Relaxed structures from a DFT study of the reaction SnH4(g) + H* → SnH3* + H2(g) (exchange with a surface group; the molecule's Sn atom gives one of its own H atoms to the leaving group, and takes the surface's) at a surface Si atom on H-covered Si(110)

They can include metastable forms and reference structures, such as a clean host or a free molecule. Learned potentials proposed many of the starting structures, and made any amorphous part.

A slab (H28Si60Sn), relaxed in r2SCAN+rVV10 with the first 24 atoms held:
89
Lattice="11.5311 0 0 0 10.8716 0 0 0 27.5" pbc="T T F"
H 0 0.499 6
H 3.844 0.499 6
H 7.687 0.499 6
H 1.922 3.578 6
H 5.766 3.578 6
H 9.609 3.578 6
H 0 5.934 6
H 3.844 5.934 6
H 7.687 5.934 6
H 1.922 9.014 6
H 5.766 9.014 6
H 9.609 9.014 6
Si 0 1.359 7.217
Si 3.844 1.359 7.217
Si 7.687 1.359 7.217
Si 1.922 2.718 7.217
Si 5.766 2.718 7.217
Si 9.609 2.718 7.217
Si 0 6.795 7.217
Si 3.844 6.795 7.217
Si 7.687 6.795 7.217
Si 1.922 8.154 7.217
Si 5.766 8.154 7.217
Si 9.609 8.154 7.217
Si 1.922 4.078 9.13
Si 5.765 4.078 9.129
Si 9.609 4.078 9.129
Si 0 5.436 9.13
Si 3.844 5.436 9.13
Si 7.687 5.435 9.128
Si 1.922 9.513 9.13
Si 5.765 9.514 9.13
Si 9.609 9.514 9.13
Si 0 10.87 9.129
Si 3.843 10.87 9.13
Si 7.687 10.87 9.13
Si 0 1.358 11.048
Si 3.843 1.358 11.048
Si 7.687 1.358 11.05
Si 1.921 2.717 11.048
Si 5.765 2.716 11.045
Si 9.609 2.716 11.045
Si -0.001 6.796 11.049
Si 3.844 6.796 11.049
Si 7.687 6.796 11.045
Si 1.921 8.154 11.049
Si 5.766 8.155 11.05
Si 9.608 8.155 11.05
Si 3.843 -0.001 12.969
Si 7.687 0.006 12.976
Si 1.921 4.077 12.967
Si 5.764 4.076 12.962
Si 9.609 4.076 12.961
Si -0.001 5.436 12.967
Si 3.843 5.435 12.967
Si 7.687 5.434 12.96
Si 1.921 9.511 12.97
Si 5.767 9.514 12.972
Si 9.607 9.514 12.972
Si -0.001 10.87 12.969
Si -0.001 1.368 14.878
Si 3.843 1.369 14.878
Si 7.687 1.377 14.89
Si 1.921 2.711 14.879
Si 5.761 2.716 14.876
Si 9.612 2.716 14.875
Si -0.001 6.8 14.88
Si 3.843 6.8 14.88
Si 7.687 6.798 14.87
Si 1.921 8.142 14.88
Si 5.765 8.142 14.881
Si 9.608 8.141 14.881
H 3.845 0.497 16.093
H 7.687 0.499 16.099
H 11.527 0.497 16.093
H 1.921 3.585 16.092
H 5.744 3.606 16.077
H 9.63 3.606 16.076
H 3.843 5.925 16.093
H 7.686 5.914 16.076
H 11.53 5.924 16.093
H 1.921 9.016 16.093
H 5.771 9.012 16.097
H 9.603 9.012 16.097
H 7.683 2.713 18.064
H 6.318 5.106 18.487
H 9.108 5.078 18.451
Sn 7.709 4.206 18.892
H 7.729 3.916 20.575

A slab (H28Si60Sn), relaxed in r2SCAN+rVV10 with the first 24 atoms held:
89
Lattice="11.5311 0 0 0 10.8716 0 0 0 27.5" pbc="T T F"
H 0 0.499 6
H 3.844 0.499 6
H 7.687 0.499 6
H 1.922 3.578 6
H 5.766 3.578 6
H 9.609 3.578 6
H 0 5.934 6
H 3.844 5.934 6
H 7.687 5.934 6
H 1.922 9.014 6
H 5.766 9.014 6
H 9.609 9.014 6
Si 0 1.359 7.217
Si 3.844 1.359 7.217
Si 7.687 1.359 7.217
Si 1.922 2.718 7.217
Si 5.766 2.718 7.217
Si 9.609 2.718 7.217
Si 0 6.795 7.217
Si 3.844 6.795 7.217
Si 7.687 6.795 7.217
Si 1.922 8.154 7.217
Si 5.766 8.154 7.217
Si 9.609 8.154 7.217
Si 3.843 -0.001 9.13
Si 1.922 4.078 9.13
Si 5.765 4.078 9.129
Si 9.609 4.078 9.129
Si 0 5.436 9.13
Si 3.843 5.436 9.13
Si 7.687 5.435 9.13
Si 1.922 9.513 9.13
Si 5.765 9.513 9.13
Si 9.609 9.513 9.13
Si 0 10.87 9.129
Si 7.687 10.87 9.129
Si 0 1.359 11.046
Si 3.843 1.359 11.048
Si 7.687 1.36 11.045
Si 1.921 2.718 11.048
Si 5.765 2.718 11.046
Si 9.609 2.717 11.045
Si 3.843 6.796 11.049
Si 7.687 6.794 11.05
Si 11.53 6.795 11.05
Si 1.921 8.153 11.049
Si 5.766 8.154 11.05
Si 9.608 8.154 11.049
Si -0.001 0.001 12.964
Si 3.844 0 12.968
Si 7.687 0.005 12.966
Si 1.921 4.077 12.969
Si 5.765 4.076 12.966
Si 9.608 4.071 12.968
Si 3.843 5.436 12.968
Si 7.688 5.434 12.969
Si 11.528 5.434 12.969
Si 1.921 9.513 12.967
Si 5.766 9.514 12.969
Si 9.607 9.515 12.969
Si 0.003 1.362 14.878
Si 3.843 1.368 14.879
Si 7.683 1.37 14.88
Si 1.921 2.709 14.879
Si 5.762 2.714 14.879
Si 9.612 2.705 14.882
Si 3.843 6.804 14.878
Si 7.688 6.801 14.88
Si 11.529 6.804 14.879
Si 1.921 8.146 14.878
Si 5.766 8.145 14.879
Si 9.608 8.148 14.88
H 0.014 0.477 16.081
H 3.844 0.494 16.093
H 7.671 0.473 16.077
H 1.918 3.581 16.093
H 5.755 3.596 16.085
H 9.621 3.6 16.08
H 3.843 5.93 16.092
H 7.688 5.927 16.093
H 11.529 5.932 16.093
H 1.921 9.019 16.091
H 5.767 9.018 16.093
H 9.607 9.022 16.094
H 9.822 1.237 17.925
H 7.511 2.793 18.016
Sn 8.661 1.948 18.954
H 7.875 0.729 19.852
H 9.435 3.036 20.016

A slab (H26Si60Sn), relaxed in r2SCAN+rVV10 with the first 24 atoms held:
87
Lattice="11.5311 0 0 0 10.8716 0 0 0 27.5" pbc="T T F"
H 0 0.499 6
H 3.844 0.499 6
H 7.687 0.499 6
H 1.922 3.578 6
H 5.766 3.578 6
H 9.609 3.578 6
H 0 5.934 6
H 3.844 5.934 6
H 7.687 5.934 6
H 1.922 9.014 6
H 5.766 9.014 6
H 9.609 9.014 6
Si 0 1.359 7.217
Si 3.844 1.359 7.217
Si 7.687 1.359 7.217
Si 1.922 2.718 7.217
Si 5.766 2.718 7.217
Si 9.609 2.718 7.217
Si 0 6.795 7.217
Si 3.844 6.795 7.217
Si 7.687 6.795 7.217
Si 1.922 8.154 7.217
Si 5.766 8.154 7.217
Si 9.609 8.154 7.217
Si 0 -0.001 9.129
Si 3.846 0.001 9.13
Si 7.685 0.001 9.13
Si 1.923 4.077 9.129
Si 5.765 4.075 9.138
Si 9.607 4.077 9.129
Si 0 5.432 9.128
Si 3.845 5.434 9.128
Si 7.686 5.434 9.128
Si 1.923 9.515 9.128
Si 5.765 9.513 9.131
Si 9.608 9.515 9.129
Si 0 1.366 11.042
Si 1.924 2.718 11.047
Si 9.607 2.718 11.047
Si 0 6.791 11.045
Si 3.843 6.794 11.044
Si 7.687 6.794 11.044
Si 1.919 8.151 11.043
Si 5.765 8.15 11.049
Si 9.611 8.151 11.043
Si 3.847 1.36 11.051
Si 7.683 1.36 11.05
Si 5.765 2.725 11.07
Si 0 0.011 12.959
Si 1.921 4.075 12.969
Si 5.766 4.092 13
Si 9.609 4.075 12.968
Si 0 5.435 12.968
Si 3.838 5.441 12.967
Si 7.693 5.441 12.967
Si 1.915 9.518 12.954
Si 5.766 9.497 12.977
Si 9.616 9.518 12.954
Si 3.844 10.86 12.961
Si 7.687 10.86 12.961
Si -0.001 1.369 14.878
Si 3.85 1.358 14.865
Si 7.681 1.358 14.864
Si 1.928 2.705 14.877
Si 5.765 2.711 14.907
Si 9.602 2.705 14.877
Si 0 6.81 14.874
Si 3.821 6.813 14.871
Si 7.71 6.813 14.871
Si 5.765 8.128 14.896
Si 1.911 8.164 14.867
Si 9.619 8.164 14.867
H -0.001 0.488 16.085
H 3.854 0.494 16.085
H 7.677 0.494 16.085
H 1.937 3.579 16.091
H 9.593 3.58 16.09
H 0 5.943 16.092
H 3.756 5.934 16.076
H 7.774 5.932 16.074
H 1.912 9.037 16.08
H 5.766 9.008 16.105
H 9.618 9.037 16.081
Sn 5.77 3.704 17.301
H 5.766 5.401 17.475
H 4.386 3.085 18.104
H 7.163 3.093 18.095
